Relaxed structures: Fm-3m BaF2(111) on P-3m1 Pr2O3(0001)

3 cells of BaF2(111) on 4 of Pr2O3(0001), with [11-2] along [11-20]; the film is strained by +3.0% and +3.0% in the plane and −2.4% along its normal. The learned potential PET-MAD placed the film on the substrate, for up to three pairs of terminations. DFT then relaxed up to 6 Å on each side of the interface, with the rest of the substrate held and the rest of the film rigid, and the same atoms of each slab alone.

The interface (18 Ba, 36 F, 36 O and 24 Pr atoms), relaxed in r2SCAN+rVV10:
114
Lattice="7.7636 0 0 -3.8818 6.7234 0 0 0 51.2" pbc="T T F"
O -0.001 2.239 6.799
O 3.881 2.239 6.799
O -1.942 5.6 6.799
O 1.94 5.6 6.799
Pr 1.939 1.116 7.456
Pr 5.821 1.116 7.456
Pr -0.002 4.478 7.456
Pr 3.88 4.478 7.456
O 0.003 0.006 9.009
O 3.885 0.006 9.009
O -1.938 3.368 9.009
O 1.944 3.368 9.009
Pr -0.002 2.24 10.523
Pr 3.88 2.24 10.523
Pr -1.943 5.601 10.523
Pr 1.939 5.601 10.523
O 1.943 1.121 11.206
O 5.825 1.121 11.206
O 0.002 4.483 11.206
O 3.884 4.483 11.206
O 0 2.241 12.998
O 3.882 2.241 12.998
O -1.941 5.603 12.998
O 1.941 5.603 12.998
Pr 1.941 1.121 13.647
Pr 5.823 1.121 13.647
Pr 0 4.482 13.647
Pr 3.882 4.482 13.647
O 0 0 15.134
O 3.882 0 15.134
O -1.941 3.362 15.134
O 1.941 3.362 15.134
Pr 0 2.241 16.621
Pr 3.882 2.241 16.621
Pr -1.941 5.603 16.621
Pr 1.941 5.603 16.621
O 1.941 1.121 17.27
O 5.823 1.121 17.27
O 0 4.482 17.27
O 3.882 4.482 17.27
O -1.941 5.603 18.942
O -0.02 2.208 19.123
O 3.921 2.24 19.122
O 1.923 5.637 19.122
Pr 1.967 1.074 19.681
Pr -0.053 4.484 19.681
Pr 3.909 4.527 19.682
Pr 5.822 1.121 19.858
O 0.362 0.032 21.189
O 5.617 3.659 21.187
O -0.152 6.397 21.186
O 1.944 3.363 21.456
O 5.823 1.122 22.587
Pr -1.939 5.603 22.673
Pr 0.229 1.989 22.816
Pr 3.985 2.566 22.817
Pr 1.61 5.531 22.816
O 2.353 1.084 23.585
O -0.235 4.145 23.584
O 3.711 4.856 23.582
F 0.131 1.214 25.145
F 0.996 5.998 25.148
F 4.697 2.872 25.155
Ba 3.225 1.069 26.185
Ba -0.678 3.391 26.186
Ba 3.288 5.604 26.183
F 1.943 3.356 26.962
F -1.936 5.599 26.969
F 5.827 1.117 27.163
F 3.199 1.106 28.864
F -0.63 3.398 28.864
F 3.269 5.566 28.864
Ba 5.828 1.114 29.706
Ba 1.946 3.356 29.683
Ba -1.936 5.597 29.712
F 0.653 1.115 30.537
F 4.534 3.356 30.537
F 0.653 5.597 30.537
F 5.829 1.117 32.343
F 1.948 3.358 32.343
F -1.934 5.599 32.343
Ba 0.653 1.116 33.174
Ba 4.535 3.357 33.174
Ba 0.653 5.599 33.174
F 3.24 1.115 34.005
F -0.641 3.356 34.005
F 3.24 5.597 34.005
F 0.654 1.117 35.811
F 4.535 3.358 35.811
F 0.654 5.599 35.811
Ba 3.241 1.116 36.643
Ba -0.64 3.357 36.643
Ba 3.241 5.599 36.643
F 5.828 1.115 37.474
F 1.947 3.356 37.474
F -1.935 5.597 37.474
F 3.242 1.117 39.279
F -0.64 3.358 39.279
F 3.242 5.599 39.279
Ba 5.822 1.116 40.126
Ba 1.941 3.357 40.126
Ba -1.941 5.598 40.126
F 0.653 1.116 40.976
F 4.535 3.357 40.976
F 0.653 5.598 40.976
F 5.83 1.112 42.744
F 1.948 3.353 42.744
F -1.934 5.594 42.744
Ba 0.65 1.109 43.585
Ba 4.532 3.35 43.585
Ba 0.65 5.591 43.585
F 3.243 1.111 44.319
F -0.639 3.352 44.319
F 3.243 5.593 44.319

The strained slab of Fm-3m BaF2(111) alone (18 Ba and 36 F atoms), relaxed in r2SCAN+rVV10:
54
Lattice="7.7636 0 0 -3.8818 6.7234 0 0 0 32" pbc="T T F"
F 0.66 1.117 6.593
F 4.543 3.356 6.591
F 0.657 5.598 6.597
Ba 3.246 1.113 7.326
Ba -0.636 3.354 7.326
Ba 3.247 5.595 7.328
F 5.832 1.115 8.167
F 1.956 3.359 8.168
F -1.934 5.593 8.168
F 3.246 1.116 9.93
F -0.635 3.358 9.929
F 3.246 5.599 9.931
Ba 5.83 1.113 10.783
Ba 1.948 3.354 10.782
Ba -1.934 5.596 10.782
F 0.657 1.115 11.628
F 4.539 3.356 11.628
F 0.657 5.597 11.628
F 5.834 1.117 13.434
F 1.952 3.358 13.434
F -1.93 5.599 13.434
Ba 0.658 1.116 14.265
Ba 4.54 3.357 14.265
Ba 0.658 5.599 14.265
F 3.245 1.115 15.096
F -0.637 3.356 15.096
F 3.245 5.597 15.096
F 0.658 1.117 16.902
F 4.54 3.358 16.902
F 0.658 5.599 16.902
Ba 3.246 1.116 17.733
Ba -0.636 3.357 17.733
Ba 3.246 5.599 17.733
F 5.833 1.115 18.564
F 1.951 3.356 18.564
F -1.931 5.597 18.564
F 3.246 1.117 20.37
F -0.636 3.358 20.37
F 3.246 5.599 20.37
Ba 5.827 1.116 21.216
Ba 1.945 3.357 21.216
Ba -1.937 5.598 21.216
F 0.658 1.116 22.067
F 4.539 3.357 22.067
F 0.658 5.598 22.067
F 5.834 1.112 23.835
F 1.952 3.353 23.835
F -1.929 5.594 23.835
Ba 0.655 1.109 24.676
Ba 4.537 3.35 24.676
Ba 0.655 5.591 24.676
F 3.247 1.111 25.409
F -0.635 3.352 25.409
F 3.247 5.593 25.409
